Relaxed structures: Pm-3m YB6(110) on Fm-3m MgO(100)

3 cells of YB6(110) on 8 of MgO(100), with [1-10] along [011]; the film is strained by +2.4% and −3.4% in the plane and −0.7% along its normal. The learned potential PET-MAD placed the film on the substrate, for up to three pairs of terminations. DFT then relaxed up to 6 Å on each side of the interface, with the rest of the substrate held and the rest of the film rigid, and the same atoms of each slab alone.

The interface (72 B, 72 Mg, 72 O and 12 Y atoms), relaxed in r2SCAN+rVV10:
228
Lattice="5.9181 0 0 0 11.8363 0 0 0 43.2" pbc="T T F"
Mg 2.956 0 7.173
Mg 5.915 0 7.173
O 1.477 1.479 7.157
O 4.436 1.479 7.157
Mg 2.956 2.959 7.173
Mg 5.915 2.959 7.173
O 1.477 4.438 7.157
O 4.436 4.438 7.157
Mg 2.956 5.918 7.173
Mg 5.915 5.918 7.173
O 1.477 7.397 7.157
O 4.436 7.397 7.157
Mg 2.956 8.877 7.173
Mg 5.915 8.877 7.173
O 1.477 10.357 7.157
O 4.436 10.357 7.157
O 2.956 0 9.28
O 5.915 0 9.28
Mg 1.477 1.479 9.261
Mg 4.436 1.479 9.261
O 2.956 2.959 9.28
O 5.915 2.959 9.28
Mg 1.477 4.439 9.261
Mg 4.436 4.439 9.261
O 2.956 5.918 9.28
O 5.915 5.918 9.28
Mg 1.477 7.397 9.261
Mg 4.436 7.397 9.261
O 2.956 8.877 9.28
O 5.915 8.877 9.28
Mg 1.477 10.357 9.261
Mg 4.436 10.357 9.261
Mg 2.957 0 11.355
Mg 5.916 0 11.355
O 1.478 1.479 11.373
O 4.437 1.479 11.373
Mg 2.957 2.959 11.355
Mg 5.916 2.959 11.355
O 1.478 4.438 11.373
O 4.437 4.438 11.373
Mg 2.957 5.918 11.355
Mg 5.916 5.918 11.355
O 1.478 7.397 11.373
O 4.437 7.397 11.373
Mg 2.957 8.877 11.355
Mg 5.916 8.877 11.355
O 1.478 10.356 11.373
O 4.437 10.356 11.373
O 0 0 13.455
O 2.959 0 13.455
Mg 1.48 1.48 13.455
Mg 4.439 1.48 13.455
O 0 2.959 13.455
O 2.959 2.959 13.455
Mg 1.48 4.439 13.455
Mg 4.439 4.439 13.455
O 0 5.918 13.455
O 2.959 5.918 13.455
Mg 1.48 7.398 13.455
Mg 4.439 7.398 13.455
O 0 8.877 13.455
O 2.959 8.877 13.455
Mg 1.48 10.357 13.455
Mg 4.439 10.357 13.455
Mg 0 0 15.548
Mg 2.959 0 15.548
O 1.48 1.48 15.548
O 4.439 1.48 15.548
Mg 0 2.959 15.548
Mg 2.959 2.959 15.548
O 1.48 4.439 15.548
O 4.439 4.439 15.548
Mg 0 5.918 15.548
Mg 2.959 5.918 15.548
O 1.48 7.398 15.548
O 4.439 7.398 15.548
Mg 0 8.877 15.548
Mg 2.959 8.877 15.548
O 1.48 10.357 15.548
O 4.439 10.357 15.548
O 0 0 17.64
O 2.959 0 17.64
Mg 1.48 1.48 17.64
Mg 4.439 1.48 17.64
O 0 2.959 17.64
O 2.959 2.959 17.64
Mg 1.48 4.439 17.64
Mg 4.439 4.439 17.64
O 0 5.918 17.64
O 2.959 5.918 17.64
Mg 1.48 7.398 17.64
Mg 4.439 7.398 17.64
O 0 8.877 17.64
O 2.959 8.877 17.64
Mg 1.48 10.357 17.64
Mg 4.439 10.357 17.64
O 1.48 1.458 19.717
O 4.439 1.458 19.717
Mg 0 2.959 19.729
Mg 2.959 2.958 19.713
O 1.48 4.459 19.718
O 4.439 4.459 19.718
Mg 0 5.922 19.747
Mg 2.959 5.929 19.743
Mg 2.959 8.877 19.749
Mg 0 11.831 19.747
Mg 2.959 11.824 19.743
O 1.48 7.42 19.762
O 4.438 7.42 19.762
Mg 0 8.877 19.75
O 1.48 10.333 19.762
O 4.438 10.333 19.762
O 2.959 2.958 21.73
Mg 1.508 1.497 21.802
Mg 4.41 1.497 21.802
O 0 2.958 21.766
Mg 1.509 4.418 21.803
Mg 4.409 4.418 21.803
O 0 5.95 21.848
O 2.959 5.976 21.848
O 0 11.802 21.848
O 2.959 11.775 21.847
Mg 1.481 7.385 21.873
Mg 4.438 7.385 21.873
O 0 8.876 21.948
Mg 1.48 10.367 21.873
Mg 4.439 10.367 21.873
O 2.959 8.876 22.009
O 1.525 1.485 23.795
O 4.394 1.485 23.795
O 1.524 4.429 23.797
O 4.394 4.429 23.797
Mg 0 0.254 23.923
Mg 0 2.958 23.867
Mg 0 5.66 23.918
Mg 2.959 0.116 24.038
Mg 2.959 2.957 24.041
Mg 2.959 5.798 24.043
Mg 0.001 8.874 24.034
O 1.471 7.391 24.125
O 4.449 7.391 24.125
O 1.47 10.361 24.124
O 4.449 10.36 24.124
Mg 2.96 8.876 24.171
B 0.824 7.101 25.569
B 5.095 7.102 25.569
B 0.824 10.638 25.57
B 5.095 10.638 25.57
B 0.723 2.941 26.106
B 5.195 2.941 26.106
B 2.044 6.908 26.728
B 3.874 6.909 26.728
B 2.044 10.82 26.731
B 3.874 10.82 26.73
B 2.119 2.943 26.829
B 3.8 2.942 26.829
B 2.959 0.178 27.607
B 2.96 5.711 27.601
B 2.959 8.077 27.61
Y 0.009 8.864 27.633
B 2.959 9.648 27.609
Y 0.002 0.972 27.671
B 2.959 1.754 27.716
B 2.96 4.135 27.713
Y 0.001 4.909 27.675
B 2.076 6.896 28.484
B 3.844 6.897 28.483
B 2.076 10.826 28.486
B 3.843 10.826 28.485
B 2.094 2.945 28.587
B 3.825 2.945 28.586
B 0.879 6.888 29.623
B 5.04 6.889 29.622
B 0.879 10.831 29.624
B 5.04 10.831 29.623
B 0.869 2.942 29.652
B 5.05 2.943 29.652
B 0 0.179 30.508
B 0.001 1.754 30.528
B 0 4.13 30.53
B 0.001 5.704 30.507
B 0 8.073 30.51
Y 2.966 8.859 30.523
B 0.001 9.646 30.51
Y 2.959 0.973 30.578
Y 2.956 4.907 30.582
B 0.882 2.943 31.379
B 5.035 2.939 31.376
B 0.882 6.889 31.379
B 5.035 6.885 31.376
B 0.882 10.834 31.379
B 5.035 10.83 31.376
B 2.072 2.94 32.479
B 3.848 2.939 32.482
B 2.072 6.885 32.479
B 3.848 6.884 32.482
B 2.072 10.831 32.479
B 3.848 10.83 32.482
B 2.959 0.176 33.327
B 2.959 1.758 33.326
B 2.959 4.121 33.327
B 2.959 5.703 33.326
B 2.959 8.067 33.327
B 2.959 9.648 33.326
Y 0.04 0.963 33.486
Y 0.04 4.909 33.486
Y 0.04 8.854 33.486
B 2.051 2.939 34.23
B 3.867 2.94 34.229
B 2.051 6.885 34.23
B 3.867 6.886 34.229
B 2.051 10.83 34.23
B 3.867 10.831 34.229
B 0.928 2.939 35.445
B 4.993 2.939 35.444
B 0.928 6.885 35.445
B 4.993 6.885 35.444
B 0.928 10.83 35.445
B 4.993 10.83 35.444
Y 2.949 0.969 35.788
Y 2.949 4.914 35.788
Y 2.949 8.86 35.788
B 0.008 0.199 36.119
B 5.914 1.735 36.117
B 0.008 4.144 36.119
B 5.914 5.68 36.117
B 0.008 8.089 36.119
B 5.914 9.626 36.117

The strained slab of Pm-3m YB6(110) alone (72 B and 12 Y atoms), relaxed in r2SCAN+rVV10:
84
Lattice="5.9181 0 0 0 11.8363 0 0 0 24" pbc="T T F"
B 0.74 2.927 6.867
B 5.169 2.926 6.867
B 0.739 6.872 6.868
B 5.169 6.871 6.866
B 0.74 10.817 6.867
B 5.169 10.818 6.867
B 2.083 2.927 7.729
B 3.826 2.926 7.728
B 2.083 6.872 7.729
B 3.826 6.872 7.728
B 2.083 10.817 7.729
B 3.826 10.818 7.728
Y 5.917 0.953 8.482
Y 5.913 4.899 8.482
Y 5.91 8.844 8.481
B 2.954 0.165 8.633
B 2.954 1.743 8.633
B 2.955 4.111 8.633
B 2.955 5.688 8.633
B 2.955 8.056 8.633
B 2.955 9.633 8.633
B 2.078 2.927 9.506
B 3.833 2.927 9.505
B 2.078 6.873 9.506
B 3.833 6.872 9.505
B 2.078 10.817 9.506
B 3.833 10.818 9.505
B 0.872 2.927 10.624
B 5.039 2.927 10.624
B 0.872 6.872 10.624
B 5.039 6.873 10.624
B 0.872 10.818 10.624
B 5.039 10.818 10.624
B 5.914 0.166 11.501
Y 2.954 0.954 11.474
B 5.915 1.743 11.501
B 5.914 4.112 11.501
Y 2.953 4.899 11.474
B 5.915 5.688 11.501
B 5.914 8.057 11.501
Y 2.955 8.845 11.474
B 5.915 9.633 11.501
B 0.877 2.929 12.364
B 5.031 2.925 12.361
B 0.877 6.874 12.364
B 5.031 6.87 12.361
B 0.877 10.82 12.364
B 5.031 10.816 12.361
B 2.067 2.926 13.465
B 3.843 2.925 13.468
B 2.067 6.871 13.465
B 3.843 6.87 13.468
B 2.067 10.817 13.465
B 3.843 10.816 13.468
B 2.954 0.162 14.313
B 2.954 1.743 14.311
B 2.954 4.107 14.313
B 2.954 5.689 14.311
B 2.954 8.052 14.313
B 2.954 9.634 14.311
Y 0.035 0.949 14.472
Y 0.035 4.894 14.472
Y 0.035 8.84 14.472
B 2.046 2.925 15.215
B 3.862 2.926 15.214
B 2.046 6.871 15.215
B 3.862 6.872 15.214
B 2.046 10.816 15.215
B 3.862 10.817 15.214
B 0.923 2.925 16.43
B 4.989 2.925 16.429
B 0.923 6.87 16.43
B 4.989 6.87 16.429
B 0.923 10.816 16.43
B 4.989 10.816 16.429
Y 2.944 0.955 16.774
Y 2.944 4.9 16.774
Y 2.944 8.846 16.774
B 0.003 0.184 17.104
B 5.91 1.721 17.103
B 0.003 4.13 17.104
B 5.91 5.666 17.103
B 0.003 8.075 17.104
B 5.91 9.612 17.103

The interface (72 B, 72 Mg, 72 O and 12 Y atoms), relaxed in r2SCAN+rVV10:
228
Lattice="5.9181 0 0 0 11.8363 0 0 0 43.2" pbc="T T F"
O 1.477 1.479 6.939
O 4.436 1.479 6.939
O 1.477 4.438 6.939
O 4.436 4.438 6.939
O 1.477 7.397 6.939
O 4.436 7.397 6.939
O 1.477 10.357 6.939
O 4.436 10.357 6.939
Mg 2.956 0 6.955
Mg 5.915 0 6.955
Mg 2.956 2.959 6.955
Mg 5.915 2.959 6.955
Mg 2.956 5.918 6.955
Mg 5.915 5.918 6.955
Mg 2.956 8.877 6.955
Mg 5.915 8.877 6.955
Mg 1.477 1.479 9.043
Mg 4.436 1.479 9.043
Mg 1.477 4.439 9.043
Mg 4.436 4.439 9.043
Mg 1.477 7.397 9.043
Mg 4.436 7.397 9.043
Mg 1.477 10.357 9.043
Mg 4.436 10.357 9.043
O 2.956 0 9.062
O 5.915 0 9.062
O 2.956 2.959 9.062
O 5.915 2.959 9.062
O 2.956 5.918 9.062
O 5.915 5.918 9.062
O 2.956 8.877 9.062
O 5.915 8.877 9.062
Mg 2.957 0 11.138
Mg 5.916 0 11.138
Mg 2.957 2.959 11.138
Mg 5.916 2.959 11.138
Mg 2.957 5.918 11.138
Mg 5.916 5.918 11.138
Mg 2.957 8.877 11.138
Mg 5.916 8.877 11.138
O 1.478 1.479 11.156
O 4.437 1.479 11.156
O 1.478 4.438 11.156
O 4.437 4.438 11.156
O 1.478 7.397 11.156
O 4.437 7.397 11.156
O 1.478 10.356 11.156
O 4.437 10.356 11.156
O 0 0 13.238
O 2.959 0 13.238
Mg 1.48 1.48 13.238
Mg 4.439 1.48 13.238
O 0 2.959 13.238
O 2.959 2.959 13.238
Mg 1.48 4.439 13.238
Mg 4.439 4.439 13.238
O 0 5.918 13.238
O 2.959 5.918 13.238
Mg 1.48 7.398 13.238
Mg 4.439 7.398 13.238
O 0 8.877 13.238
O 2.959 8.877 13.238
Mg 1.48 10.357 13.238
Mg 4.439 10.357 13.238
Mg 0 0 15.331
Mg 2.959 0 15.331
O 1.48 1.48 15.331
O 4.439 1.48 15.331
Mg 0 2.959 15.331
Mg 2.959 2.959 15.331
O 1.48 4.439 15.331
O 4.439 4.439 15.331
Mg 0 5.918 15.331
Mg 2.959 5.918 15.331
O 1.48 7.398 15.331
O 4.439 7.398 15.331
Mg 0 8.877 15.331
Mg 2.959 8.877 15.331
O 1.48 10.357 15.331
O 4.439 10.357 15.331
O 0 0 17.423
O 2.959 0 17.423
Mg 1.48 1.48 17.423
Mg 4.439 1.48 17.423
O 0 2.959 17.423
O 2.959 2.959 17.423
Mg 1.48 4.439 17.423
Mg 4.439 4.439 17.423
O 0 5.918 17.423
O 2.959 5.918 17.423
Mg 1.48 7.398 17.423
Mg 4.439 7.398 17.423
O 0 8.877 17.423
O 2.959 8.877 17.423
Mg 1.48 10.357 17.423
Mg 4.439 10.357 17.423
O 1.479 1.481 19.511
O 4.438 1.481 19.509
Mg 2.968 2.969 19.517
Mg 5.909 2.969 19.517
O 1.48 4.447 19.534
O 4.439 4.445 19.518
Mg 2.968 5.924 19.537
Mg 5.91 5.924 19.537
O 1.48 7.396 19.549
O 4.439 7.396 19.53
Mg 2.968 8.871 19.536
Mg 5.909 8.871 19.536
O 1.48 10.348 19.53
O 4.439 10.35 19.516
Mg 2.968 11.827 19.515
Mg 5.909 11.827 19.515
Mg 1.479 1.48 21.551
Mg 4.439 1.479 21.604
O 2.986 2.965 21.608
O 5.891 2.965 21.609
Mg 4.438 4.447 21.645
Mg 1.48 4.464 21.62
Mg 1.479 10.332 21.61
Mg 4.439 10.348 21.643
O 2.986 11.833 21.601
O 5.891 11.833 21.601
O 2.998 5.914 21.669
O 5.88 5.914 21.669
Mg 1.48 7.397 21.656
Mg 4.439 7.398 21.671
O 2.997 8.879 21.662
O 5.881 8.879 21.662
O 1.479 1.479 23.528
O 1.479 4.43 23.637
O 1.481 7.398 23.622
O 1.479 10.37 23.615
Mg 0.068 0.022 23.679
Mg 2.89 0.023 23.675
Mg 0.064 2.926 23.687
Mg 2.894 2.926 23.684
O 4.438 1.473 23.892
Mg 0.07 5.895 23.875
Mg 2.889 5.895 23.88
Mg 0.075 8.912 23.862
Mg 2.885 8.912 23.866
O 4.438 4.332 23.984
O 4.438 10.457 23.959
O 4.441 7.403 24.06
B 1.487 4.084 26.022
B 1.482 0.607 26.098
B 1.481 2.464 26.1
B 1.488 10.828 26.068
Y 4.431 3.523 26.428
B 1.475 6.684 26.364
Y 4.458 7.446 26.417
B 1.475 8.225 26.362
Y 4.426 11.376 26.432
B 0.547 5.331 26.714
B 2.414 5.338 26.714
B 0.549 9.572 26.734
B 2.413 9.565 26.734
B 0.573 1.538 27.118
B 2.374 1.539 27.131
B 3.523 5.414 28.03
B 5.357 5.409 28.029
B 3.525 9.48 28.039
B 5.356 9.484 28.038
B 3.565 1.531 28.197
B 5.304 1.531 28.189
Y 1.462 3.391 28.923
B 4.444 6.646 28.878
B 4.445 8.248 28.884
Y 1.455 11.505 28.914
B 4.438 4.29 28.976
Y 1.498 7.457 29.004
B 4.439 10.605 28.981
B 4.438 0.341 29.067
B 4.438 2.719 29.069
B 3.56 5.494 29.807
B 5.318 5.491 29.809
B 3.562 9.401 29.814
B 5.317 9.404 29.815
B 3.574 1.53 29.929
B 5.304 1.53 29.927
B 0.596 5.48 30.938
B 2.365 5.481 30.938
B 0.597 9.416 30.94
B 2.364 9.415 30.94
B 0.608 1.53 30.972
B 2.352 1.529 30.972
B 1.48 0.345 31.822
B 1.481 2.714 31.823
B 1.48 4.29 31.822
B 1.481 6.659 31.823
B 1.48 8.235 31.822
B 1.481 10.605 31.823
Y 4.458 3.506 31.973
Y 4.458 7.452 31.973
Y 4.458 11.397 31.973
B 0.6 1.53 32.693
B 2.364 1.529 32.691
B 0.6 5.475 32.693
B 2.364 5.475 32.691
B 0.6 9.421 32.693
B 2.364 9.42 32.691
B 3.572 1.529 33.794
B 5.313 1.529 33.799
B 3.572 5.475 33.794
B 5.313 5.475 33.799
B 3.572 9.42 33.794
B 5.313 9.42 33.799
B 4.439 0.348 34.672
B 4.441 2.71 34.676
B 4.439 4.294 34.672
B 4.441 6.656 34.676
B 4.439 8.239 34.672
B 4.441 10.601 34.676
Y 1.47 3.499 34.803
Y 1.47 7.444 34.803
Y 1.47 11.39 34.803
B 3.58 1.528 35.593
B 5.299 1.529 35.597
B 3.58 5.473 35.593
B 5.299 5.475 35.597
B 3.58 9.419 35.593
B 5.299 9.42 35.597
B 0.743 1.527 36.426
B 2.218 1.527 36.421
B 0.743 5.473 36.426
B 2.218 5.472 36.421
B 0.743 9.418 36.426
B 2.218 9.418 36.421

The strained slab of Pm-3m YB6(110) alone (72 B and 12 Y atoms), relaxed in r2SCAN+rVV10:
84
Lattice="5.9181 0 0 0 11.8363 0 0 0 24" pbc="T T F"
B 1.439 0.704 6.632
B 1.444 2.356 6.627
B 1.441 3.965 6.911
B 1.44 10.93 6.911
B 1.512 6.661 7.189
Y 4.133 7.45 7.247
B 1.513 8.234 7.19
Y 4.486 3.451 7.359
Y 4.492 11.446 7.359
B 0.568 5.282 7.599
B 2.386 5.259 7.577
B 0.568 9.614 7.6
B 2.386 9.637 7.575
B 2.342 1.532 7.904
B 0.63 1.533 7.957
B 3.493 5.376 8.879
B 5.349 5.404 8.875
B 3.493 9.522 8.877
B 5.348 9.494 8.875
B 3.541 1.532 8.991
B 5.332 1.532 9.021
B 4.405 6.646 9.682
B 4.404 8.253 9.682
Y 1.517 3.451 9.819
B 4.431 4.292 9.841
Y 1.387 7.451 9.833
B 4.43 10.607 9.84
Y 1.535 11.448 9.812
B 4.43 0.347 9.894
B 4.429 2.716 9.896
B 3.531 5.502 10.645
B 5.297 5.517 10.645
B 3.531 9.396 10.645
B 5.297 9.382 10.645
B 3.548 1.531 10.746
B 5.28 1.531 10.763
B 0.583 1.53 11.815
B 2.33 1.531 11.81
B 0.573 5.492 11.781
B 2.34 5.486 11.78
B 0.573 9.406 11.781
B 2.339 9.411 11.78
B 1.457 0.345 12.666
B 1.457 2.714 12.668
B 1.457 4.291 12.666
B 1.457 6.66 12.668
B 1.457 8.236 12.666
B 1.457 10.605 12.668
Y 4.434 3.507 12.817
Y 4.434 7.453 12.817
Y 4.434 11.398 12.817
B 0.576 1.53 13.537
B 2.34 1.53 13.535
B 0.576 5.476 13.537
B 2.34 5.475 13.535
B 0.576 9.421 13.537
B 2.34 9.421 13.535
B 3.548 1.53 14.638
B 5.289 1.53 14.643
B 3.548 5.476 14.638
B 5.289 5.475 14.643
B 3.548 9.421 14.638
B 5.289 9.421 14.643
B 4.416 0.349 15.517
B 4.417 2.711 15.52
B 4.416 4.295 15.517
B 4.417 6.657 15.52
B 4.416 8.24 15.517
B 4.417 10.602 15.52
Y 1.446 3.5 15.648
Y 1.446 7.445 15.648
Y 1.446 11.391 15.648
B 3.556 1.529 16.438
B 5.276 1.53 16.441
B 3.556 5.474 16.438
B 5.276 5.476 16.441
B 3.556 9.42 16.438
B 5.276 9.421 16.441
B 0.72 1.528 17.27
B 2.195 1.528 17.265
B 0.72 5.473 17.27
B 2.195 5.473 17.265
B 0.72 9.419 17.27
B 2.195 9.418 17.265
